Relaxed point defects in Ag2MgGeS4 (I-4)

Each is one defect in a periodic cell, named by the atoms that it adds and removes. Nearby atoms may have rearranged, and its site needn't be the most stable one. Unless it was free, the lattice is the bulk crystal's, which may come from another functional.

One interstitial Ge atom (Ag12Ge7Mg6S24, charge +1, atomic moments summing to 0.6 μB), loosely relaxed in r2SCAN:
49
Lattice="2.8769 -8.6306 -5.4057 2.8769 8.6306 -5.4057 8.6306 -2.8769 5.4057" pbc="T T T"
Ag 5.755 -1.424 -8.296
S 4.219 -4.671 -6.931
S 4.172 1.248 -6.902
S 7.458 -1.1 -6.65
Ag 2.979 -2.939 -5.547
Mg 5.815 -5.814 -5.403
Ag 8.672 -2.987 -5.412
Mg 5.689 0.039 -5.373
Mg 11.475 -0.021 -5.39
Ag 8.632 2.854 -5.423
Mg 5.768 5.713 -5.385
S 12.418 -3.897 -4.311
S 4.594 3.961 -4.073
S 6.989 -4.223 -4.015
S 4.484 -1.599 -4.04
S 10.05 -1.408 -3.971
S 7.043 1.492 -3.982
S 4.531 -7.277 -3.943
Ge 2.334 4.825 -3.544
Ag 8.687 -5.699 -2.758
Ge 11.323 -2.749 -2.756
Ge 5.851 -8.555 -2.659
Ag 2.822 -5.708 -2.725
Ge 5.723 -2.916 -2.723
Ag 2.878 -0.128 -2.696
Ag 8.56 5.667 -2.657
Ag 8.527 0.041 -2.577
Ge 5.794 2.728 -2.643
S 10.246 1.557 -1.457
S 10.116 -9.991 -1.37
S 7.196 -7.294 -1.44
S 4.403 -4.168 -1.428
S 10.19 -4.134 -1.441
S 1.339 -1.716 -1.409
S 7.034 -1.685 -1.413
S 4.396 1.505 -1.427
S 7.082 3.998 -1.368
Mg 8.542 -3.002 -0.049
Ag 11.373 -0.203 0.03
Ag 5.707 -0.099 0.03
Ag 0.187 0.014 -0.041
Mg 8.646 2.697 -0.008
S 9.915 -7.064 1.313
S 9.79 -1.533 1.44
S 7.333 1.232 1.426
S 7.328 -4.465 1.451
S 4.097 -1.382 1.487
Ge 8.644 -5.799 2.646
Ge 8.511 -0.187 2.669

S in place of one Ag atom (Ag11Ge6Mg6S25, charge +3), loosely relaxed in r2SCAN:
48
Lattice="2.8769 -8.6306 -5.4057 2.8769 8.6306 -5.4057 8.6306 -2.8769 5.4057" pbc="T T T"
S 5.714 -0.049 -10.234
Ge 8.632 -0.211 -8.022
Ag 5.565 3.06 -8.008
Ag 5.941 -3.152 -7.847
S 4.101 -4.51 -6.829
S 7.344 -1.391 -6.676
S 4.217 1.365 -6.677
Mg 5.63 -5.809 -5.494
Mg 5.806 0.014 -5.354
Ag 8.625 2.782 -5.411
Ag 8.715 -3.05 -5.222
S 6.887 -4.307 -4.027
S 4.515 -1.565 -4.012
S 10.277 -1.496 -3.987
S 4.567 4.199 -3.99
S 7.07 1.53 -3.908
S 4.191 -7.487 -3.776
S 13.044 -4.081 -3.7
Ag 8.655 -5.764 -2.9
Ag 2.938 0.027 -2.839
Ge 5.727 -2.922 -2.71
Ge 5.799 2.881 -2.675
Ge 11.492 -2.669 -2.568
Ag 8.649 -0.034 -2.619
S 10.057 -9.88 -1.629
S 7.01 -7.347 -1.575
S 1.41 -1.595 -1.64
S 10.19 -4.125 -1.532
S 10.256 1.656 -1.497
S 4.423 -4.183 -1.422
S 7.051 -1.638 -1.442
S 4.398 1.611 -1.449
S 7.141 4.183 -1.427
Mg 8.593 -8.597 -0.153
Mg 2.834 -2.89 -0.116
Mg 8.765 2.94 -0.096
Ag 11.499 -5.65 -0.022
Mg 8.64 -2.884 -0.049
Ag 5.773 0.043 -0.01
Ag 11.447 0.138 0.07
S 9.876 -7.089 1.259
S 7.363 -4.437 1.32
S 4.092 -1.33 1.325
S 7.463 1.416 1.288
S 9.88 -1.32 1.382
Ag 5.714 -2.912 2.539
Ge 8.674 -5.74 2.558
Ge 8.577 0.002 2.616

S in place of one Ag atom (Ag11Ge6Mg6S25, charge +1), loosely relaxed in r2SCAN:
48
Lattice="2.8769 -8.6306 -5.4057 2.8769 8.6306 -5.4057 8.6306 -2.8769 5.4057" pbc="T T T"
Ag 5.824 -0.002 -10.705
S 5.038 2.633 -8.295
Ag 5.752 -2.971 -8.072
S 7.265 -1.223 -6.917
S 3.995 1.432 -6.947
S 4.211 -4.527 -6.753
Ag 8.552 -2.879 -5.554
Mg 11.469 -0.185 -5.499
Mg 5.849 0.084 -5.457
Mg 5.837 -5.739 -5.364
Ag 2.871 -2.989 -5.266
Ag 2.798 3.073 -5.192
S 4.573 -1.492 -4.092
S 7.062 1.62 -4.051
S 4.629 -7.331 -3.984
S 7.097 -4.176 -3.97
S 12.762 -4.223 -3.961
S 10.144 -1.595 -4.033
S 4.597 4.263 -4.001
Ge 11.369 -2.963 -2.809
Ag 8.631 0.067 -2.752
Ge 5.842 -8.667 -2.741
Ge 5.831 -2.803 -2.738
Ag 2.955 -0.033 -2.734
Ge 5.794 2.886 -2.715
Ag 8.607 -5.758 -2.616
Ge 11.459 2.95 -2.535
S 4.448 -4.059 -1.595
S 4.452 1.641 -1.451
S 10.24 -9.98 -1.413
S 7.094 -7.421 -1.364
S 1.385 -1.608 -1.375
S 7.148 -1.545 -1.444
S 10.117 1.639 -1.367
S 7.122 4.127 -1.422
S 10.221 -4.143 -1.32
Ag 5.706 -5.628 -0.148
Mg 3.023 -2.881 -0.038
Mg 8.627 -2.822 0.005
Ag 5.787 0.053 -0.005
Mg 8.57 2.868 0.067
S 7.459 -4.51 1.363
S 4.259 -1.375 1.433
S 9.912 -1.344 1.455
S 7.376 1.322 1.508
S 9.735 -7.258 1.563
Ag 5.835 -2.974 2.663
Ge 8.652 -0.023 2.749

S in place of one Ag atom (Ag11Ge6Mg6S25, charge +2, atomic moments summing to 0.7 μB), loosely relaxed in r2SCAN:
48
Lattice="2.8769 -8.6306 -5.4057 2.8769 8.6306 -5.4057 8.6306 -2.8769 5.4057" pbc="T T T"
S 5.72 -0.049 -10.187
Ge 8.632 -0.209 -8.029
Ag 5.539 3.098 -7.985
Ag 5.947 -3.158 -7.838
S 4.102 -4.52 -6.828
S 7.346 -1.382 -6.67
S 4.214 1.353 -6.688
Mg 5.624 -5.815 -5.489
Mg 5.794 0.007 -5.36
Ag 8.622 2.788 -5.41
Ag 8.695 -3.063 -5.227
S 6.879 -4.321 -4.019
S 4.51 -1.563 -4.01
S 10.288 -1.509 -4.017
S 4.572 4.206 -3.992
S 7.05 1.523 -3.926
S 4.191 -7.465 -3.742
S 13.033 -4.11 -3.684
Ag 8.658 -5.768 -2.881
Ag 2.925 0.032 -2.815
Ge 5.728 -2.916 -2.713
Ge 5.796 2.877 -2.684
Ge 11.496 -2.679 -2.59
Ag 8.65 -0.035 -2.642
S 10.074 -9.868 -1.633
S 7.015 -7.361 -1.564
S 1.406 -1.615 -1.631
S 10.188 -4.112 -1.528
S 10.255 1.653 -1.505
S 4.427 -4.174 -1.417
S 7.054 -1.644 -1.443
S 4.399 1.625 -1.439
S 7.14 4.171 -1.431
Mg 8.605 -8.613 -0.163
Mg 2.836 -2.885 -0.11
Mg 8.636 -2.881 -0.05
Mg 8.781 2.947 -0.111
Ag 11.497 -5.653 -0.03
Ag 5.788 0.054 -0.009
Ag 11.453 0.137 0.072
S 9.867 -7.09 1.245
S 7.369 -4.441 1.311
S 4.089 -1.323 1.316
S 7.48 1.441 1.281
S 9.878 -1.317 1.369
Ag 5.726 -2.909 2.549
Ge 8.674 -5.743 2.556
Ge 8.578 0.008 2.603

S in place of one Mg atom (Ag12Ge6Mg5S25, charge +2), loosely relaxed in r2SCAN:
48
Lattice="2.8769 -8.6306 -5.4057 2.8769 8.6306 -5.4057 8.6306 -2.8769 5.4057" pbc="T T T"
Ag 5.73 0.043 -10.76
Ag 5.758 -2.937 -8.242
S 7.272 -1.352 -7.011
S 4.212 1.362 -7.025
S 4.216 -4.434 -6.797
Ag 8.632 -2.83 -5.608
Ag 2.959 -2.719 -5.402
Ag 8.502 2.725 -5.387
Mg 5.708 -5.68 -5.315
S 5.68 -0.046 -4.839
S 10.234 -1.589 -4.127
S 4.462 4.123 -4.088
S 4.496 -7.292 -3.969
S 7.091 -4.159 -3.967
S 12.743 -4.224 -4.014
S 6.873 1.296 -3.792
S 4.553 -1.379 -3.701
Ag 2.879 -5.691 -2.788
Ge 11.495 -2.844 -2.773
Ge 5.764 -8.669 -2.736
Ag 8.819 -0.114 -2.671
Ge 11.477 2.88 -2.717
Ag 8.629 -5.748 -2.587
Ge 5.928 -2.921 -2.565
Ge 5.579 2.898 -2.622
Ag 2.67 0.066 -2.548
S 7.095 4.073 -1.522
S 10.183 -9.885 -1.429
S 7.046 -7.408 -1.399
S 4.434 -4.125 -1.431
S 10.203 -4.053 -1.403
S 1.261 -1.635 -1.377
S 10.153 1.611 -1.435
S 7.169 -1.579 -1.332
S 4.324 1.628 -1.332
Ag 11.465 -0.131 -0.145
Mg 8.669 -8.608 -0.011
Mg 2.874 -2.864 0.003
Ag 5.79 0.061 0.01
Mg 8.598 2.856 0.004
Mg 8.658 -2.888 0.092
S 9.933 -6.996 1.385
S 7.304 -4.485 1.384
S 4.166 -1.312 1.359
S 9.885 -1.264 1.442
S 7.352 1.372 1.479
Ag 5.758 -2.845 2.646
Ge 8.622 0.051 2.746

S in place of one Mg atom (Ag12Ge6Mg5S25, charge -2), relaxed in r2SCAN:
48
Lattice="2.8769 -8.6306 -5.4057 2.8769 8.6306 -5.4057 8.6306 -2.8769 5.4057" pbc="T T T"
Ag 5.766 -0.011 -10.786
Ge 8.619 -0.015 -8.125
Ag 5.878 -2.709 -7.996
Ag 5.867 2.906 -7.92
S 4.181 -4.38 -6.857
S 4.259 1.241 -6.866
S 7.221 -0.97 -6.765
Ag 8.486 -2.715 -5.545
Ag 3.073 2.915 -5.465
Mg 5.7 -5.627 -5.382
Ag 8.784 2.355 -5.027
S 4.343 -1.058 -4.782
S 10.224 -1.466 -4.099
S 4.534 -7.252 -4.023
S 7.105 -4.221 -3.983
S 12.726 -4.156 -3.968
S 6.763 1.447 -3.948
S 4.549 4.332 -3.944
Ag 3.476 0.739 -3.371
S 4.04 -2.432 -3.278
Ag 8.663 0.183 -2.883
Ag 8.7 -5.834 -2.812
Ge 11.504 -2.714 -2.743
Ge 5.854 2.978 -2.693
Ge 5.902 -3.167 -2.422
S 9.984 -3.945 -1.633
S 7.164 -7.376 -1.501
S 10.22 -9.821 -1.429
S 1.357 -1.58 -1.412
S 7.155 -1.633 -1.403
S 10.197 1.643 -1.387
S 7.147 4.268 -1.393
S 4.454 1.826 -1.345
S 4.669 -4.441 -1.02
Ag 11.111 -5.708 -0.32
Mg 2.964 -2.911 -0.118
Ag 5.698 -0.019 -0.128
Mg 8.657 -8.573 -0.021
Mg 8.658 2.953 -0.011
Mg 8.66 -2.851 0.065
S 7.389 1.329 1.31
S 7.411 -4.465 1.423
S 4.135 -1.324 1.361
S 9.869 -1.221 1.379
S 9.906 -7.094 1.46
Ag 5.826 -2.808 2.647
Ge 8.642 0.08 2.675
Ge 8.686 -5.73 2.76

S in place of one Mg atom (Ag12Ge6Mg5S25, charge +1, atomic moments summing to 0.7 μB), loosely relaxed in r2SCAN:
48
Lattice="2.8769 -8.6306 -5.4057 2.8769 8.6306 -5.4057 8.6306 -2.8769 5.4057" pbc="T T T"
Ag 5.755 -2.93 -8.262
S 7.245 -1.29 -7.056
S 4.217 1.318 -7.034
S 4.2 -4.401 -6.802
Ag 8.585 -2.783 -5.647
Mg 5.758 5.724 -5.406
Mg 5.715 -5.647 -5.348
Ag 3.012 -2.657 -5.317
Ag 8.517 2.667 -5.34
S 5.674 -0.087 -4.707
S 10.23 -1.6 -4.155
S 12.743 -4.214 -4.052
S 4.459 4.096 -4.103
S 4.529 -7.285 -4.035
S 7.077 -4.127 -3.993
S 6.903 1.262 -3.701
S 4.508 -1.374 -3.558
Ge 5.766 -8.68 -2.791
Ag 2.884 -5.73 -2.818
Ge 11.501 -2.847 -2.791
Ge 11.487 2.865 -2.717
Ag 8.605 -5.719 -2.614
Ag 8.876 -0.212 -2.583
Ge 5.606 2.893 -2.648
Ge 5.899 -2.952 -2.546
Ag 2.581 0.191 -2.425
S 7.078 4.108 -1.525
S 10.17 -9.85 -1.443
S 7.045 -7.41 -1.444
S 4.441 -4.192 -1.401
S 10.218 -4.081 -1.418
S 1.271 -1.669 -1.369
S 10.153 1.618 -1.431
S 7.168 -1.633 -1.301
S 4.35 1.657 -1.313
Ag 11.461 -0.16 -0.173
Ag 11.481 -11.443 0.009
Mg 8.646 -8.59 -0.022
Ag 5.821 0.065 0.003
Mg 8.594 2.886 -0.032
Mg 8.684 -2.923 0.091
S 4.177 -1.326 1.309
S 9.929 -6.997 1.366
S 7.313 -4.496 1.385
S 9.861 -1.246 1.431
S 7.357 1.409 1.453
Ag 5.77 -2.833 2.628
Ge 8.611 0.085 2.731

S in place of one Mg atom (Ag12Ge6Mg5S25, charge -1, atomic moments summing to 0.7 μB), loosely relaxed in r2SCAN:
48
Lattice="2.8769 -8.6306 -5.4057 2.8769 8.6306 -5.4057 8.6306 -2.8769 5.4057" pbc="T T T"
Ge 8.633 -0.029 -8.122
Ag 5.875 -2.696 -8.018
Ag 5.818 2.876 -8.034
S 4.206 -4.402 -6.853
S 4.288 1.215 -6.874
S 7.257 -1.018 -6.759
Ag 8.603 -2.757 -5.62
Ag 3.088 2.912 -5.528
Mg 5.714 -5.724 -5.436
Mg 11.5 0.005 -5.397
Ag 2.897 8.609 -5.384
Ag 8.719 2.408 -5.118
S 4.531 -0.723 -4.661
S 7.056 -4.208 -4.068
S 4.54 -7.282 -4.024
S 12.731 -4.185 -3.987
S 10.204 -1.534 -4.032
S 6.741 1.43 -4.017
S 4.511 4.287 -3.938
Ag 3.204 0.895 -3.297
S 4.095 -2.095 -3.21
Ag 8.637 0.205 -2.933
Ag 8.632 -5.697 -2.74
Ge 11.525 -2.78 -2.719
Ge 5.827 2.933 -2.707
Ge 11.535 2.877 -2.655
Ge 5.904 -3.195 -2.483
S 7.172 -7.388 -1.496
S 10.15 -4.081 -1.461
S 7.182 -1.707 -1.456
S 10.21 -9.835 -1.41
S 1.333 -1.598 -1.431
S 10.174 1.604 -1.414
S 7.17 4.198 -1.444
S 4.494 1.724 -1.346
S 4.576 -4.404 -1.141
Mg 2.904 -2.911 -0.069
Ag 5.806 -0.094 -0.094
Ag 11.472 -5.616 -0.003
Mg 8.647 2.902 -0.003
Mg 8.641 -2.918 0.058
S 4.136 -1.334 1.349
S 9.734 -1.125 1.271
S 9.899 -7.099 1.44
S 7.376 -4.495 1.414
S 7.307 1.392 1.382
Ag 5.825 -2.8 2.635
Ge 8.574 0.119 2.701

Ag in place of one S atom (Ag13Ge6Mg6S23, charge +1), relaxed in r2SCAN:
48
Lattice="2.8769 -8.6306 -5.4057 2.8769 8.6306 -5.4057 8.6306 -2.8769 5.4057" pbc="T T T"
Ag 5.744 0.022 -10.766
Ag 5.781 -3.004 -8.124
Ge 8.568 -0.042 -8.118
Ag 5.738 2.885 -8.094
S 4.176 -4.508 -6.779
S 7.239 -1.273 -6.819
S 4.147 1.273 -6.834
Ag 8.533 -2.95 -5.455
Mg 5.684 -0.008 -5.473
Mg 5.778 -5.767 -5.438
Ag 2.89 -2.838 -5.379
Mg 11.578 -0.07 -5.355
Mg 5.71 5.765 -5.401
S 10.294 -1.69 -4.076
S 4.496 4.154 -4.054
S 4.502 -7.273 -3.961
S 12.796 -4.279 -3.963
S 4.501 -1.481 -3.971
Ag 7.673 1.595 -4.047
S 7.001 -4.234 -3.943
Ge 5.806 2.758 -2.847
Ge 11.525 -2.963 -2.7
Ge 5.756 -2.835 -2.734
Ag 2.803 0.043 -2.663
Ag 8.508 5.776 -2.609
Ag 8.524 -5.807 -2.526
Ag 8.987 -0.351 -2.445
S 4.419 1.619 -1.481
S 10.045 1.683 -1.498
S 7.003 4.092 -1.455
S 10.17 -9.918 -1.43
S 4.406 -4.079 -1.439
S 10.144 -4.133 -1.389
S 1.286 -1.618 -1.415
S 7.059 -1.57 -1.407
S 7.023 -7.528 -1.293
Ag 6.228 -5.424 -0.438
Ag 11.399 0.075 -0.076
Mg 8.623 -2.829 0.018
Ag 5.718 0.076 0.017
Mg 8.534 2.91 0.025
S 9.865 -7.067 1.427
S 4.099 -1.314 1.408
S 9.862 -1.277 1.413
S 7.342 -4.345 1.459
S 7.317 1.367 1.484
Ge 8.611 -5.73 2.683
Ge 8.6 0.019 2.721

Ag in place of one S atom (Ag13Ge6Mg6S23, charge +3), loosely relaxed in r2SCAN:
48
Lattice="2.8769 -8.6306 -5.4057 2.8769 8.6306 -5.4057 8.6306 -2.8769 5.4057" pbc="T T T"
Ag 5.625 -3.038 -8.178
Ge 8.606 -0.094 -8.173
Ag 5.742 2.826 -8.112
S 7.312 -1.487 -6.982
S 4.149 1.239 -6.851
S 4.175 -4.565 -6.812
Mg 5.426 -0.536 -5.893
Ag 2.918 -2.826 -5.458
Mg 5.721 -5.802 -5.393
Ag 8.545 -2.764 -5.252
S 4.468 4.174 -4.084
S 4.493 -7.334 -3.962
S 7.008 -4.262 -3.98
S 12.78 -4.213 -3.995
S 10.299 -1.583 -4.05
S 4.457 -1.51 -3.95
Ag 8.153 2.744 -3.085
Ge 5.739 -2.886 -2.76
Ge 11.467 -2.937 -2.723
Ag 2.747 0.025 -2.737
Ag 8.562 5.833 -2.679
Ge 5.561 3.061 -2.562
Ag 8.477 -5.873 -2.534
Ag 8.897 -0.25 -2.441
S 4.423 -4.157 -1.461
S 10.115 -4.169 -1.454
S 7.033 -1.569 -1.477
S 4.398 1.571 -1.484
S 10.084 1.695 -1.498
S 10.198 -9.965 -1.429
S 1.318 -1.64 -1.422
S 7.015 -7.592 -1.331
S 7.003 4.222 -1.304
Ag 6.188 -5.523 -0.423
Mg 2.907 -2.871 -0.058
Mg 8.584 -2.843 -0.082
Ag 11.404 -0.023 -0.058
Mg 8.738 -8.682 -0.01
Ag 0.041 -0.006 0.015
Ag 5.744 0.05 -0.004
Mg 8.587 2.849 0.147
S 4.152 -1.344 1.343
S 9.938 -7.094 1.393
S 7.367 -4.407 1.436
S 9.825 -1.329 1.364
S 7.297 1.329 1.486
Ge 8.712 -5.763 2.649
Ge 8.583 -0.037 2.692

Ag in place of one S atom (Ag13Ge6Mg6S23, charge -1), relaxed in r2SCAN:
48
Lattice="2.8769 -8.6306 -5.4057 2.8769 8.6306 -5.4057 8.6306 -2.8769 5.4057" pbc="T T T"
Ge 8.618 -0.095 -8.187
Ag 5.659 -2.997 -8.113
Ag 5.563 2.721 -8.006
S 7.294 -1.367 -6.961
S 4.134 -4.527 -6.761
S 4.314 1.084 -6.533
Ag 2.882 -8.6 -5.401
Mg 5.754 -5.77 -5.415
Ag 2.856 -2.837 -5.351
Mg 11.55 -0.047 -5.38
Mg 5.652 5.757 -5.445
Ag 8.652 -2.628 -5.189
Mg 6.176 -0.11 -5.171
S 4.383 4.287 -4.062
S 4.497 -7.283 -3.952
S 6.954 -4.173 -3.974
S 4.506 -1.541 -3.964
S 12.825 -4.223 -3.95
Ag 7.661 1.709 -3.88
S 10.473 -1.49 -3.765
Ag 8.172 -0.719 -3.164
Ge 5.877 3.041 -2.788
Ag 8.616 -5.724 -2.75
Ge 5.636 -2.934 -2.657
Ag 2.921 0.083 -2.67
Ge 11.447 2.862 -2.711
Ge 11.659 -2.927 -2.559
Ag 8.511 5.712 -2.614
S 10.003 1.648 -1.557
S 10.162 -9.91 -1.47
S 7.192 -7.534 -1.542
S 1.297 -1.584 -1.501
S 4.408 1.758 -1.482
S 4.304 -4.237 -1.418
S 10.159 -4.144 -1.411
S 6.91 -1.732 -1.263
S 6.989 4.342 -1.169
Ag 6.189 -5.596 -0.467
Ag 11.43 0.105 -0.145
Mg 8.641 -2.872 0.019
Ag 5.685 0.191 -0.032
Mg 8.617 2.983 -0.026
S 4.141 -1.359 1.306
S 9.878 -7.092 1.444
S 7.327 -4.407 1.402
S 9.888 -1.291 1.383
S 7.409 1.368 1.388
Ge 8.617 0.005 2.678

Ag in place of one S atom (Ag13Ge6Mg6S23, charge -3), relaxed in r2SCAN:
48
Lattice="2.8769 -8.6306 -5.4057 2.8769 8.6306 -5.4057 8.6306 -2.8769 5.4057" pbc="T T T"
Ag 5.683 -3.06 -8.329
Ge 8.633 -0.085 -8.173
Ag 5.511 2.716 -8.082
S 7.204 -1.36 -7.064
S 4.183 -4.478 -6.807
S 4.255 1.073 -6.588
Mg 5.752 -5.772 -5.46
Ag 2.992 8.443 -5.375
Mg 11.615 -0.057 -5.348
Ag 8.452 -2.611 -5.224
Mg 6.178 -0.096 -5.21
S 4.437 4.287 -4.291
S 12.731 -4.305 -4.056
S 4.542 -1.576 -4.036
S 4.531 -7.264 -3.947
S 6.942 -4.231 -3.946
S 10.453 -1.6 -3.888
Ag 7.658 1.635 -3.858
Ag 8.229 -0.763 -3.066
Ge 6.03 3.216 -2.895
Ge 5.615 -2.956 -2.67
Ag 8.497 -5.745 -2.555
Ge 11.628 -2.971 -2.607
Ag 3.308 0.257 -2.552
Ag 8.721 5.682 -2.635
Ge 11.442 2.75 -2.273
S 9.334 1.294 -1.682
S 1.672 -1.266 -1.577
S 4.621 2.001 -1.464
S 10.264 -9.916 -1.386
S 7.088 -7.562 -1.377
S 4.282 -4.239 -1.434
S 10.144 -4.14 -1.379
S 6.896 -1.795 -1.251
S 7.021 4.499 -1.2
Ag 6.188 -5.489 -0.355
Ag 11.212 0.285 -0.285
Mg 2.84 -2.699 -0.108
Ag 5.676 0.169 -0.111
Mg 8.421 2.838 -0.096
Ag 11.414 -5.772 0.112
Mg 8.636 -2.895 0.126
S 4.234 -1.339 1.396
S 9.912 -1.24 1.396
S 9.841 -7.135 1.468
S 7.427 -4.451 1.485
S 7.277 1.368 1.533
Ge 8.623 0.01 2.699

Ag in place of one S atom (Ag13Ge6Mg6S23, charge +2, atomic moments summing to 0.7 μB), loosely relaxed in r2SCAN:
48
Lattice="2.8769 -8.6306 -5.4057 2.8769 8.6306 -5.4057 8.6306 -2.8769 5.4057" pbc="T T T"
Ag 5.757 0.003 -10.801
Ag 5.678 -3.048 -8.162
Ag 5.754 2.834 -8.122
S 7.318 -1.427 -6.969
S 4.146 -4.543 -6.811
S 4.144 1.264 -6.843
Mg 5.434 -0.494 -5.876
Mg 5.738 -5.781 -5.441
Ag 2.898 -2.815 -5.434
Ag 8.544 -2.796 -5.294
S 4.476 4.177 -4.055
S 4.504 -7.318 -3.993
S 6.985 -4.242 -3.986
S 12.783 -4.213 -3.954
S 10.281 -1.567 -4.043
S 4.457 -1.494 -3.948
Ag 8.198 2.505 -3.167
Ge 5.744 -8.708 -2.793
Ge 5.73 -2.876 -2.751
Ge 11.466 -2.908 -2.72
Ag 2.78 0.072 -2.681
Ge 5.732 2.864 -2.743
Ag 8.516 -5.828 -2.587
Ag 8.473 5.734 -2.577
Ag 8.886 -0.262 -2.413
S 10.165 -9.959 -1.452
S 4.414 -4.143 -1.452
S 4.391 1.609 -1.476
S 10.098 1.699 -1.467
S 7.051 -7.559 -1.385
S 10.115 -4.142 -1.442
S 1.328 -1.624 -1.42
S 7.023 -1.587 -1.444
S 6.968 4.176 -1.279
Ag 6.186 -5.523 -0.433
Mg 8.718 -8.676 -0.013
Mg 2.875 -2.889 -0.023
Mg 8.569 -2.858 -0.045
Ag 11.42 0.001 -0.01
Ag 5.72 0.078 -0.022
Mg 8.567 2.911 0.111
S 9.918 -7.089 1.403
S 4.163 -1.359 1.353
S 9.817 -1.331 1.374
S 7.345 -4.415 1.458
S 7.314 1.336 1.454
Ge 8.702 -5.75 2.672
Ge 8.572 -0.027 2.685

Ag in place of one S atom (Ag13Ge6Mg6S23, charge -2, atomic moments summing to 0.5 μB), loosely relaxed in r2SCAN:
48
Lattice="2.8769 -8.6306 -5.4057 2.8769 8.6306 -5.4057 8.6306 -2.8769 5.4057" pbc="T T T"
Ag 5.763 -2.996 -8.229
Ge 8.628 -0.043 -8.108
Ag 5.538 2.779 -8.108
S 7.221 -1.302 -6.93
S 4.199 -4.473 -6.813
S 4.197 1.125 -6.681
Mg 5.737 -5.778 -5.443
Ag 2.973 8.536 -5.38
Mg 6.019 0.04 -5.268
Ag 8.464 -2.713 -5.234
S 4.424 4.272 -4.254
S 12.771 -4.347 -4.081
S 10.496 -1.667 -4.057
S 4.579 -1.574 -4.065
S 4.518 -7.258 -3.91
S 6.95 -4.257 -3.923
Ag 7.675 1.526 -3.725
Ag 8.468 -0.902 -2.884
Ge 5.907 3.066 -2.911
Ag 3.205 0.215 -2.766
Ge 5.627 -2.958 -2.667
Ge 11.623 -3.011 -2.689
Ag 8.689 5.681 -2.601
Ag 8.501 -5.801 -2.528
Ge 11.493 2.839 -2.273
S 9.393 1.293 -1.788
S 1.669 -1.257 -1.525
S 4.518 1.878 -1.49
S 10.255 -9.889 -1.405
S 4.273 -4.206 -1.416
S 10.142 -4.13 -1.425
S 7.041 -7.505 -1.281
S 6.967 4.381 -1.305
S 6.875 -1.773 -1.242
Ag 11.256 0.223 -0.358
Ag 6.109 -5.453 -0.243
Mg 8.446 2.806 -0.153
Mg 2.845 -2.69 -0.05
Mg 8.789 -8.605 0.05
Ag 5.663 0.182 -0.041
Ag 11.427 -5.751 0.059
Mg 8.644 -2.886 0.101
S 9.917 -1.218 1.352
S 9.863 -7.054 1.485
S 7.453 -4.404 1.517
S 4.21 -1.312 1.465
S 7.302 1.379 1.513
Ge 8.642 0.021 2.686

Ag in place of one Mg atom (Ag13Ge6Mg5S24, charge -1), relaxed in r2SCAN:
48
Lattice="2.8769 -8.6306 -5.4057 2.8769 8.6306 -5.4057 8.6306 -2.8769 5.4057" pbc="T T T"
Ag 5.775 -2.897 -8.147
S 7.303 -1.268 -6.91
S 4.169 1.301 -6.88
S 4.209 -4.496 -6.833
Mg 5.766 -5.738 -5.415
Ag 2.892 -2.878 -5.388
Ag 14.368 -2.862 -5.385
Ag 8.572 -2.847 -5.442
Ag 5.735 0.013 -5.399
Mg 11.477 0.005 -5.408
Ag 8.639 2.858 -5.361
Mg 5.77 5.728 -5.407
S 4.537 -7.305 -4.021
S 6.998 -4.207 -3.984
S 12.744 -4.202 -3.984
S 10.22 -1.553 -4.027
S 4.528 4.176 -4.006
S 4.46 -1.581 -3.925
S 7.064 1.545 -3.917
Ge 5.765 -8.67 -2.73
Ag 2.887 -5.778 -2.726
Ag 8.622 -5.746 -2.688
Ge 5.714 -2.898 -2.694
Ge 11.499 -2.839 -2.713
Ag 2.885 -0.009 -2.658
Ag 8.643 -0.033 -2.673
Ge 5.804 2.87 -2.707
Ge 11.509 2.875 -2.693
Ag 8.62 5.745 -2.697
S 10.165 -9.869 -1.417
S 7.082 -7.387 -1.439
S 4.418 -4.184 -1.398
S 10.182 -4.128 -1.428
S 7.079 -1.664 -1.406
S 1.324 -1.637 -1.389
S 10.168 1.643 -1.406
S 4.426 1.652 -1.422
S 7.084 4.152 -1.387
Mg 8.646 -2.886 -0.008
Ag 5.779 0.026 -0.041
Ag 11.487 -0.017 -0.008
Mg 8.628 2.896 0.003
S 9.86 -7.087 1.415
S 7.398 -4.411 1.428
S 4.171 -1.337 1.37
S 9.88 -1.343 1.436
S 7.386 1.336 1.415
Ge 8.63 0.002 2.703

Mg in place of one S atom (Ag12Ge6Mg7S23, charge +2), loosely relaxed in r2SCAN:
48
Lattice="2.8769 -8.6306 -5.4057 2.8769 8.6306 -5.4057 8.6306 -2.8769 5.4057" pbc="T T T"
Ge 8.614 -0.036 -8.124
Ag 5.637 2.786 -8.059
Ag 6.369 -3.341 -7.78
S 4.281 -4.359 -6.759
S 4.077 1.219 -6.772
S 7.359 -1.231 -6.728
Mg 4.985 -1.035 -6.617
Ag 8.559 -3.069 -5.537
Mg 5.684 -5.834 -5.372
Ag 2.968 3.057 -5.38
Ag 14.282 -2.942 -5.288
S 10.148 -1.537 -4.155
S 4.604 -1.538 -4.126
S 4.828 4.114 -4.095
S 7.071 -4.341 -4.014
S 4.446 -7.333 -3.933
S 12.758 -4.19 -3.696
Ge 6.222 2.737 -2.942
Ge 5.785 -2.994 -2.849
Mg 5.71 0.161 -2.822
Ge 11.329 -2.737 -2.747
Ag 8.597 -5.826 -2.527
Ag 8.944 -0.181 -2.419
Ag 2.495 0.262 -2.381
S 4.427 -4.15 -1.534
S 6.965 -1.526 -1.522
S 4.405 1.699 -1.48
S 10.292 -9.803 -1.356
S 7.054 -7.465 -1.365
S 10.003 -3.978 -1.414
S 10.178 1.69 -1.411
S 7.205 4.12 -1.44
S 1.293 -1.622 -1.345
Ag 6.209 -5.413 -0.364
Ag 11.295 -5.66 -0.114
Mg 2.987 -2.822 -0.062
Mg 8.683 -8.603 0.011
Mg 8.565 -2.701 0.085
Mg 8.73 2.987 0.07
Ag 5.567 0.43 0.32
S 9.906 -7.049 1.448
S 4.187 -1.315 1.434
S 9.901 -1.145 1.39
S 7.37 -4.311 1.475
S 7.445 1.479 1.49
Ge 8.637 -5.705 2.688
Ge 8.676 0.124 2.745
Ag 5.789 -2.743 2.858
